Relaxed structures from a DFT study of rutile TiO2 with 2 Al for Ti and 1 O vacancy in 8 formula units; lowest arrangement found, (101) film at +1% biaxial strain

They can include metastable forms, forms that only their symmetry keeps from distorting, and reference structures, such as a clean host or a free molecule. Many lattices were held, and may come from another functional. Learned potentials proposed many of the starting structures, and made any amorphous part.

A crystal, started in the rutile structure (2 Al, 15 O and 6 Ti atoms), relaxed in PBEsol while clamped as a (101) film:
23
Lattice="4.6512 4.6756 -0.0047 4.4981 -4.5118 -0.0369 -4.5573 -0.1132 -5.8604" pbc="T T T"
O -1.413 -1.452 -5.868
O 3.161 -1.377 -5.878
Ti -0.122 -0.148 -5.859
O 1.351 -3.186 -5.804
Al 2.234 2.231 -4.685
O 3.68 0.988 -4.5
O 1.012 3.686 -4.464
Al 2.273 -2.251 -4.373
O 0.915 -0.863 -4.383
O -0.853 0.887 -4.375
O 1.346 -3.164 -3.022
O 3.185 -1.327 -3.016
Ti 4.495 -0.006 -3.008
Ti 0.351 0.34 -3.003
O 1.64 1.645 -3.037
O 3.677 -3.612 -1.603
Ti 2.122 -2.377 -1.595
O 0.884 -0.827 -1.571
O 5.476 -0.815 -1.531
O 3.672 0.99 -1.53
Ti 2.23 2.25 -1.22
O 5.952 1.488 -0.151
Ti 9.064 0.103 -0.05

A crystal, started in the rutile structure (2 Al, 15 O and 6 Ti atoms), relaxed in r2SCAN+rVV10 while clamped as a (101) film:
23
Lattice="4.6278 4.652 -0.002 4.4909 -4.5062 -0.0365 -4.542 -0.104 -5.8748" pbc="T T T"
O -1.408 -1.447 -5.888
O 3.152 -1.38 -5.874
Ti -0.113 -0.141 -5.874
O 1.354 -3.175 -5.821
Al 2.227 2.222 -4.692
O 3.666 0.986 -4.504
O 1.011 3.672 -4.47
Al 2.266 -2.251 -4.382
O 0.908 -0.872 -4.392
O -0.862 0.881 -4.384
O 1.346 -3.158 -3.032
O 3.174 -1.332 -3.025
Ti 4.489 -0.005 -3.02
Ti 0.34 0.331 -3.014
O 1.629 1.634 -3.049
O 3.664 -3.615 -1.603
Ti 2.123 -2.369 -1.597
O 0.875 -0.833 -1.573
O 5.466 -0.819 -1.535
O 3.661 0.987 -1.533
Ti 2.225 2.245 -1.227
O 5.93 1.472 -0.136
Ti 9.037 0.087 -0.045

A crystal, started in the rutile structure (2 Al, 15 O and 6 Ti atoms), relaxed in LDA while clamped as a (101) film:
23
Lattice="4.5949 4.6201 -0.0074 4.4606 -4.4777 -0.0363 -4.5041 -0.098 -5.819" pbc="T T T"
O 1.34 -3.162 -5.76
O 3.137 -1.368 -5.828
Ti -0.098 -0.128 -5.827
Al 2.216 2.211 -4.653
O 3.644 0.978 -4.467
O 0.91 -0.86 -4.352
O 1.005 3.65 -4.431
Al 2.255 -2.235 -4.34
O -0.849 0.881 -4.346
O 1.333 -3.142 -2.998
O 3.157 -1.32 -2.989
Ti 4.47 0.004 -2.995
Ti 0.343 0.332 -2.985
O 1.623 1.628 -3.017
O 3.642 -3.588 -1.591
Ti 2.122 -2.342 -1.58
O 0.874 -0.825 -1.558
O 5.427 -0.818 -1.52
O 3.634 0.978 -1.521
Ti 2.203 2.222 -1.215
Ti 8.976 0.086 -0.057
O 5.88 1.453 -0.149
O 3.112 -1.336 -0.027
